Relaxed crystal structures

LiYCu4Te4 (P2/m), relaxed in r2SCAN+rVV10:
{"group": "P2/m", "cell": {"a": 7.369, "b": 4.253, "c": 7.023, "beta": 86.78}, "sites": [["Y", "1a", 0, 0, 0], ["Li", "1e", 0.5, 0.5, 0], ["Te", "2n", 0.1556, 0.5, 0.2576], ["Te", "2m", 0.6396, 0, 0.2415], ["Cu", "2n", 0.193, 0.5, 0.6383], ["Cu", "2m", 0.705, 0, 0.5965]]}

LuCuTe2 (P21/m), relaxed in r2SCAN+rVV10:
{"group": "P2_1/m", "cell": {"a": 7.299, "b": 4.237, "c": 6.833, "beta": 89.61}, "sites": [["Lu", "2e", 0.26, 0.25, 0.0232], ["Te", "2e", 0.9037, 0.25, 0.2536], ["Te", "2e", 0.5711, 0.25, 0.734], ["Cu", "2e", 0.912, 0.25, 0.6428]]}

YCuTe2 (P21/m), relaxed in r2SCAN+rVV10:
{"group": "P2_1/m", "cell": {"a": 7.41, "b": 4.305, "c": 6.877, "beta": 90.53}, "sites": [["Y", "2e", 0.2578, 0.25, 0.0182], ["Te", "2e", 0.9079, 0.25, 0.2652], ["Te", "2e", 0.5697, 0.25, 0.7324], ["Cu", "2e", 0.9063, 0.25, 0.6607]]}

YCuTe2 (P21/m), relaxed in r2SCAN+D4:
{"group": "P2_1/m", "cell": {"a": 7.43, "b": 4.312, "c": 6.894, "beta": 90.36}, "sites": [["Y", "2e", 0.2579, 0.25, 0.0177], ["Te", "2e", 0.9085, 0.25, 0.2644], ["Te", "2e", 0.5712, 0.25, 0.7341], ["Cu", "2e", 0.9068, 0.25, 0.6594]]}

LiLu2CuTe4 (P21/m), relaxed in r2SCAN+rVV10:
{"group": "P2_1/m", "cell": {"a": 7.328, "b": 4.244, "c": 14.05, "beta": 100.02}, "sites": [["Cu", "2e", 0.9317, 0.25, 0.0737], ["Te", "2e", 0.6096, 0.25, 0.1184], ["Te", "2e", 0.8658, 0.25, 0.8807], ["Lu", "2e", 0.3392, 0.25, 0.2533], ["Lu", "2e", 0.1758, 0.25, 0.7595], ["Te", "2e", 0.0373, 0.25, 0.371], ["Te", "2e", 0.4552, 0.25, 0.6232], ["Li", "2e", 0.7592, 0.25, 0.5044]]}

LiLu2CuTe4 (P-1), relaxed in r2SCAN+rVV10:
{"group": "P-1", "cell": {"a": 7.378, "b": 8.559, "c": 6.985, "alpha": 89.86, "beta": 91.25, "gamma": 89.96}, "sites": [["Lu", "2i", 0.2619, 0.1214, 0.0158], ["Lu", "2i", 0.2662, 0.6292, 0.0177], ["Te", "2i", 0.913, 0.122, 0.2514], ["Te", "2i", 0.9174, 0.6272, 0.2352], ["Te", "2i", 0.5682, 0.1246, 0.7373], ["Te", "2i", 0.5673, 0.6262, 0.7465], ["Cu", "2i", 0.9023, 0.1265, 0.637], ["Li", "2i", 0.8999, 0.6278, 0.6156]]}
